Relaxed surfaces of WSc8N10 (C2/m)

Miller indices refer to the conventional cell with roughly a = 5.5 Å, b = 15.8 Å, c = 5.5 Å, beta = 109.5°. A slab's termination, or an adsorbate's site, needn't be the most stable one. Unless it was free, the lattice is the bulk crystal's, which may come from another functional.

A (151) slab (50 N, 40 Sc and 5 W atoms), relaxed in r2SCAN with the first 19 atoms held:
95
Lattice="8.9986 0 0 2.2495 11.0743 0 0 0 24.0064" pbc="T T F"
Sc 6.749 0.043 11.933
N 8.997 4.668 11.924
N 4.497 9.053 11.879
Sc 2.25 0.124 12.015
N 4.537 0.092 11.989
N 8.96 0.098 11.983
N 2.211 2.348 12.018
Sc 4.499 2.316 11.992
N 6.787 2.341 12.024
Sc 2.25 4.562 12.023
Sc 6.749 4.571 12.033
N 1.998 6.756 12.004
N 7 6.757 12.003
W 8.998 6.757 12.003
Sc 2.249 8.943 11.974
Sc 6.749 8.952 11.983
Sc 8.998 2.396 12.073
N 4.501 4.461 12.127
N 9 8.846 12.082
N 8.996 9.173 7.49
N 4.826 0.161 7.61
N 8.674 0.163 7.612
Sc 4.453 2.349 7.576
Sc 9.048 2.327 7.561
N 6.752 2.362 7.615
N 2.239 2.571 7.617
Sc 2.242 4.621 7.586
N 4.521 4.627 7.596
Sc 6.76 4.568 7.593
N 8.977 4.657 7.594
Sc 4.513 6.774 7.585
N 2.208 6.907 7.621
N 6.782 6.88 7.62
Sc 2.306 9.06 7.611
Sc 6.695 9.058 7.609
Sc 8.992 6.873 7.721
N 4.501 8.934 7.776
W 8.997 11.034 7.873
N 6.749 0.156 9.73
Sc 2.251 2.331 9.697
N 4.48 2.341 9.743
N 4.502 6.901 9.687
W 4.5 8.992 9.742
Sc 0.083 0.138 9.777
Sc 4.417 0.127 9.768
N 9.018 2.336 9.753
Sc 6.749 2.41 9.77
N 2.285 4.618 9.807
Sc 4.486 4.649 9.846
N 6.719 4.588 9.787
Sc 9.016 4.562 9.76
Sc 2.252 6.821 9.806
Sc 6.746 6.823 9.809
N 2.495 9.019 9.762
N 6.507 9.012 9.755
N 2.252 0.031 9.878
N 8.997 6.724 9.902
N 4.497 2.408 14.129
N 9 6.79 14.104
Sc 8.998 0.03 14.236
Sc 2.332 2.313 14.238
Sc 6.666 2.301 14.23
N 6.504 4.495 14.245
Sc 2.252 6.691 14.197
Sc 6.747 6.693 14.2
N 2.279 8.926 14.22
Sc 4.512 8.865 14.16
N 6.714 8.896 14.199
Sc 8.981 8.952 14.246
N 2.269 0.099 14.263
Sc 4.498 0.108 14.31
N 6.729 0.103 14.254
N 8.999 2.284 14.276
N 2.492 4.502 14.251
W 4.499 4.521 14.265
N 4.496 6.612 14.319
W 8.999 2.479 16.133
N 4.497 4.58 16.231
Sc 9.005 6.641 16.286
Sc 2.295 0.091 16.431
Sc 6.699 0.112 16.446
N 8.996 0.078 16.391
N 1.923 2.279 16.397
N 7.073 2.277 16.394
Sc 2.303 4.456 16.397
Sc 6.693 4.454 16.395
N 2.217 6.633 16.386
N 6.791 6.606 16.386
Sc 4.485 6.74 16.421
Sc 2.238 8.946 16.414
N 4.477 8.887 16.411
Sc 6.757 8.893 16.421
N 9.02 8.857 16.413
N 6.759 10.943 16.389
N 9.001 4.341 16.517

A (10-1) slab (50 N, 40 Sc and 5 W atoms), relaxed in r2SCAN with the first 19 atoms held:
95
Lattice="6.3173 0 0 0 15.5285 0 0 0 24.4011" pbc="T T F"
N 6.317 0 11.949
Sc 1.579 1.512 12.201
Sc 4.738 1.525 12.201
N 3.163 3.081 12.162
N 6.313 3.081 12.239
Sc 1.579 4.642 12.201
Sc 4.738 4.757 12.201
N 0.145 6.243 12.199
N 3.014 6.243 12.202
W 1.579 7.764 12.201
N 0.145 9.286 12.199
N 3.014 9.286 12.202
Sc 4.738 10.772 12.201
Sc 1.579 10.886 12.201
N 3.163 12.448 12.162
N 6.313 12.448 12.239
Sc 1.579 14.017 12.201
Sc 4.738 14.004 12.201
N 3.159 0 12.452
N 3.164 0 7.404
Sc 1.63 1.549 7.748
N 0.036 3.139 7.708
Sc 4.74 4.67 7.74
Sc 1.56 4.78 7.739
Sc 1.56 10.748 7.739
Sc 4.74 10.858 7.74
N 0.036 12.389 7.708
Sc 1.63 13.979 7.748
Sc 4.683 1.521 7.771
N 3.151 3.098 7.804
N 3.355 6.271 7.772
N 6.139 6.268 7.791
N 3.355 9.258 7.772
N 6.139 9.26 7.791
N 3.151 12.431 7.804
Sc 4.683 14.007 7.771
N 0.002 0 7.911
W 4.727 7.764 7.901
N 4.73 7.764 9.756
W 0.041 0 9.929
N 1.431 1.502 9.938
N 4.875 1.526 9.932
Sc 6.313 3.124 9.919
N 1.581 4.701 9.891
N 1.581 10.827 9.891
Sc 6.313 12.405 9.919
N 1.431 14.027 9.938
N 4.875 14.003 9.932
Sc 3.177 3.025 9.955
N 4.729 4.676 9.994
Sc 0.021 6.239 9.962
Sc 3.136 6.225 9.963
Sc 0.021 9.29 9.962
Sc 3.136 9.303 9.963
N 4.729 10.852 9.994
Sc 3.177 12.504 9.955
N 1.581 7.764 10.214
N 1.578 7.764 14.187
Sc 6.299 3.025 14.447
N 4.747 4.676 14.407
Sc 0.022 6.225 14.438
Sc 3.138 6.239 14.439
Sc 0.022 9.303 14.438
Sc 3.138 9.29 14.439
N 4.747 10.852 14.407
Sc 6.299 12.504 14.447
W 3.118 0 14.472
N 1.728 1.502 14.463
N 4.601 1.526 14.47
Sc 3.163 3.124 14.482
N 1.578 4.701 14.51
N 1.578 10.827 14.51
Sc 3.163 12.405 14.482
N 1.728 14.027 14.463
N 4.601 14.003 14.47
N 4.746 7.764 14.645
N 3.157 0 16.49
W 4.749 7.764 16.5
Sc 4.793 1.521 16.63
N 0.008 3.098 16.597
N 3.337 6.268 16.61
N 6.121 6.271 16.629
N 3.337 9.26 16.61
N 6.121 9.258 16.629
N 0.008 12.431 16.597
Sc 4.793 14.007 16.63
Sc 1.529 1.549 16.654
N 3.122 3.139 16.693
Sc 4.736 4.67 16.661
Sc 1.598 4.78 16.662
Sc 1.598 10.748 16.662
Sc 4.736 10.858 16.661
N 3.122 12.389 16.693
Sc 1.529 13.979 16.654
N 6.312 0 16.997
